Relaxed structures from a DFT study of the (21-32) twin boundary in WC-type WC

They can include metastable forms and reference structures, such as a clean host or a free molecule. Learned potentials proposed many of the starting structures, and made any amorphous part.

One form of the boundary (30 C and 30 W atoms), relaxed in r2SCAN:
60
Lattice="4.0651 0 0 -0.1088 6.4779 0 0 0 24.1939" pbc="T T T"
W 3.63 0.34 0.304
C 0.56 2.283 0.566
W 2.59 2.946 1.092
C 3.579 4.894 1.354
W 1.542 5.551 1.893
C 2.642 1.003 2.157
W 0.607 1.655 2.67
C 1.608 3.616 2.923
W 3.659 4.249 3.462
C 0.528 6.259 3.732
W 2.65 0.356 4.262
C 3.677 2.321 4.477
W 1.669 3.071 5.01
C 2.777 4.907 5.3
W 0.518 1.024 6.055
C 3.5 5.63 6.309
W 1.451 4.932 6.922
C 0.576 2.951 7.09
W 2.531 2.303 7.688
C 1.503 0.387 7.918
W 3.431 6.194 8.449
C 2.458 4.223 8.715
W 0.441 3.58 9.223
C 3.51 1.64 9.506
W 1.475 0.985 10.036
C 0.371 5.517 10.288
W 2.411 4.864 10.821
C 1.417 2.918 11.08
W 3.453 2.261 11.614
C 2.462 0.316 11.876
W 0.326 6.138 12.401
C 3.397 4.195 12.663
W 1.366 3.532 13.189
C 0.377 1.584 13.451
W 2.414 0.927 13.99
C 1.314 5.475 14.254
W 3.349 4.823 14.766
C 2.348 2.862 15.02
W 0.298 2.229 15.558
C 3.428 0.219 15.829
W 1.306 6.122 16.359
C 0.28 4.157 16.574
W 2.287 3.407 17.107
C 1.18 1.571 17.397
W 3.439 5.454 18.152
C 0.456 0.848 18.406
W 2.506 1.546 19.019
C 3.381 3.527 19.187
W 1.425 4.175 19.785
C 2.453 6.091 20.015
W 0.526 0.284 20.545
C 1.498 2.255 20.812
W 3.515 2.898 21.32
C 0.446 4.838 21.603
W 2.481 5.493 22.133
C 3.585 0.961 22.385
W 1.545 1.614 22.918
C 2.539 3.56 23.177
W 0.503 4.217 23.711
C 1.494 6.162 23.973

One form of the boundary (30 C and 30 W atoms), relaxed in r2SCAN:
60
Lattice="4.0651 0 0 -0.1088 6.4779 0 0 0 24.3833" pbc="T T T"
W 1.481 4.906 0.262
C 2.585 0.369 0.523
W 0.548 1.026 1.048
C 1.537 2.975 1.315
W 3.567 3.633 1.839
C 0.499 5.571 2.109
W 2.531 6.233 2.64
C 3.622 1.713 2.876
W 1.581 2.354 3.414
C 2.581 4.304 3.71
W 0.557 4.949 4.215
C 1.664 0.422 4.479
W 3.696 1.093 4.976
C 0.576 3.098 5.318
W 2.612 3.584 5.748
W 1.556 6.432 6.556
C 2.967 1.558 6.928
C 2.522 4.799 7.323
W 0.508 4.202 7.723
C 3.63 2.295 7.968
W 1.532 1.636 8.559
C 0.516 6.135 8.705
W 2.485 5.483 9.302
C 1.461 3.55 9.563
W 3.501 2.897 10.085
C 2.521 0.94 10.343
W 0.506 0.291 10.855
C 3.463 4.827 11.137
W 1.429 4.175 11.665
C 0.441 2.223 11.927
W 2.475 1.572 12.454
C 1.371 6.109 12.715
W 3.408 5.452 13.24
C 2.419 3.503 13.506
W 0.39 2.845 14.031
C 3.457 0.907 14.301
W 1.426 0.245 14.832
C 0.334 4.765 15.067
W 2.375 4.124 15.606
C 1.375 2.174 15.901
W 3.399 1.529 16.406
C 2.292 6.056 16.671
W 0.26 5.385 17.167
C 3.38 3.38 17.51
W 1.344 2.894 17.94
W 2.4 0.046 18.747
C 0.989 4.92 19.12
C 1.435 1.679 19.515
W 3.448 2.276 19.914
C 0.326 4.183 20.159
W 2.424 4.842 20.751
C 3.44 0.343 20.897
W 1.471 0.995 21.493
C 2.495 2.928 21.754
W 0.455 3.581 22.276
C 1.436 5.538 22.535
W 3.451 6.187 23.047
C 0.493 1.651 23.329
W 2.528 2.303 23.857
C 3.515 4.255 24.119

One form of the boundary (30 C and 30 W atoms), relaxed in r2SCAN:
60
Lattice="4.0651 0 0 -0.1088 6.4779 0 0 0 24.3764" pbc="T T T"
C 3.391 4.775 0.105
W 1.356 5.432 0.638
C 2.453 0.899 0.9
W 0.416 1.554 1.427
C 1.408 3.502 1.692
W 3.441 4.161 2.209
C 0.367 6.11 2.491
W 2.509 0.288 3.015
C 3.493 2.211 3.271
W 1.444 2.851 3.78
C 2.452 4.869 4.006
W 0.413 5.501 4.608
C 1.519 0.924 4.967
W 3.518 1.682 5.418
C 0.472 3.55 5.68
W 2.502 4.123 5.966
C 1.687 0.221 6.324
W 3.616 6.296 7.317
C 2.668 4.429 7.847
W 0.604 3.681 8.04
C 3.762 1.747 8.296
W 1.675 1.095 8.818
C 0.575 5.622 9.142
W 2.594 4.99 9.735
C 1.591 2.989 9.905
W 3.648 2.363 10.423
C 2.647 0.45 10.705
W 0.52 6.256 11.244
C 3.601 4.294 11.523
W 1.554 3.639 12.036
C 0.565 1.703 12.293
W 2.6 1.046 12.826
C 1.504 5.579 13.088
W 3.54 4.924 13.615
C 2.549 2.976 13.88
W 0.515 2.317 14.397
C 3.589 0.368 14.679
W 1.447 6.19 15.203
C 0.463 4.267 15.459
W 2.512 3.627 15.968
C 1.504 1.609 16.194
W 3.543 0.977 16.796
C 2.437 5.554 17.155
W 0.438 4.796 17.606
C 3.484 2.928 17.869
W 1.454 2.355 18.154
C 2.269 6.257 18.512
W 0.341 0.182 19.505
C 1.288 2.049 20.036
W 3.353 2.797 20.228
C 0.195 4.731 20.484
W 2.282 5.382 21.007
C 3.382 0.856 21.33
W 1.363 1.488 21.923
C 2.365 3.489 22.093
W 0.309 4.115 22.611
C 1.309 6.028 22.893
W 3.437 0.222 23.433
C 0.355 2.184 23.711
W 2.403 2.839 24.225

The cleaved cell (30 C and 30 W atoms, net moment 0.3 μB), relaxed in r2SCAN:
60
Lattice="4.0651 0 0 -0.1088 6.4779 0 0 0 37.1939" pbc="T T F"
W 0.407 1.035 7.068
C 3.512 5.671 7.171
W 1.467 4.931 7.699
C 0.59 2.96 7.979
W 2.568 2.308 8.491
C 1.513 0.373 8.721
W 3.462 6.179 9.273
C 2.459 4.258 9.511
W 0.453 3.586 10.05
C 3.512 1.647 10.334
W 1.482 0.985 10.862
C 0.393 5.525 11.115
W 2.42 4.866 11.645
C 1.433 2.919 11.902
W 3.463 2.262 12.435
C 2.476 0.313 12.701
W 0.339 6.137 13.224
C 3.409 4.194 13.487
W 1.378 3.53 14.012
C 0.39 1.584 14.274
W 2.426 0.925 14.814
C 1.327 5.473 15.078
W 3.363 4.822 15.59
C 2.361 2.86 15.842
W 0.312 2.227 16.38
C 3.443 0.215 16.652
W 1.32 6.118 17.183
C 0.296 4.155 17.397
W 2.304 3.4 17.928
C 1.191 1.566 18.221
W 3.442 5.457 18.971
C 0.46 0.851 19.231
W 2.511 1.549 19.844
C 3.391 3.528 20.009
W 1.433 4.178 20.605
C 2.46 6.094 20.836
W 0.533 0.287 21.368
C 1.505 2.259 21.636
W 3.523 2.901 22.141
C 0.454 4.841 22.424
W 2.488 5.496 22.954
C 3.592 0.965 23.208
W 1.553 1.618 23.74
C 2.547 3.562 24.001
W 0.511 4.216 24.533
C 1.499 6.167 24.787
W 3.636 0.341 25.316
C 0.57 2.283 25.591
W 2.602 2.938 26.114
C 3.593 4.892 26.374
W 1.54 5.559 26.893
C 2.649 1.002 27.178
W 0.611 1.661 27.706
C 1.625 3.609 27.954
W 3.646 4.291 28.489
C 0.567 6.25 28.681
W 2.694 0.342 29.253
C 3.671 2.373 29.558
W 1.745 3.072 29.98
C 2.309 4.941 30.126

The cleaved cell (30 C and 30 W atoms), relaxed in r2SCAN:
60
Lattice="4.0651 0 0 -0.1088 6.4779 0 0 0 37.1939" pbc="T T F"
C 2.499 0.074 6.908
W 0.697 0.924 7.358
C 3.421 5.691 7.483
W 1.408 4.888 8.091
C 0.579 2.876 8.265
W 2.566 2.281 8.873
C 1.515 0.323 9.189
W 3.464 6.15 9.682
C 2.47 4.194 9.88
W 0.467 3.543 10.426
C 3.512 1.608 10.707
W 1.485 0.953 11.254
C 0.392 5.474 11.508
W 2.425 4.822 12.03
C 1.433 2.883 12.286
W 3.467 2.225 12.824
C 2.48 0.277 13.088
W 0.342 6.1 13.612
C 3.411 4.158 13.872
W 1.381 3.497 14.399
C 0.391 1.549 14.661
W 2.429 0.891 15.202
C 1.33 5.438 15.464
W 3.365 4.79 15.977
C 2.362 2.828 16.229
W 0.313 2.196 16.768
C 3.442 0.183 17.042
W 1.319 6.086 17.572
C 0.297 4.127 17.787
W 2.306 3.372 18.315
C 1.191 1.536 18.609
W 3.432 5.439 19.356
C 0.45 0.835 19.623
W 2.503 1.533 20.236
C 3.385 3.511 20.397
W 1.426 4.164 20.991
C 2.452 6.078 21.225
W 0.525 0.272 21.756
C 1.497 2.245 22.026
W 3.515 2.888 22.53
C 0.445 4.827 22.812
W 2.479 5.483 23.341
C 3.583 0.951 23.598
W 1.546 1.605 24.128
C 2.536 3.551 24.386
W 0.501 4.205 24.919
C 1.49 6.153 25.185
W 3.63 0.324 25.706
C 0.562 2.274 25.974
W 2.591 2.935 26.495
C 3.578 4.87 26.767
W 1.533 5.543 27.3
C 2.637 0.996 27.577
W 0.61 1.653 28.073
C 1.629 3.609 28.369
W 3.638 4.291 28.876
C 0.565 6.218 29.137
W 2.697 0.429 29.591
C 3.691 2.383 29.957
W 1.656 2.876 30.286
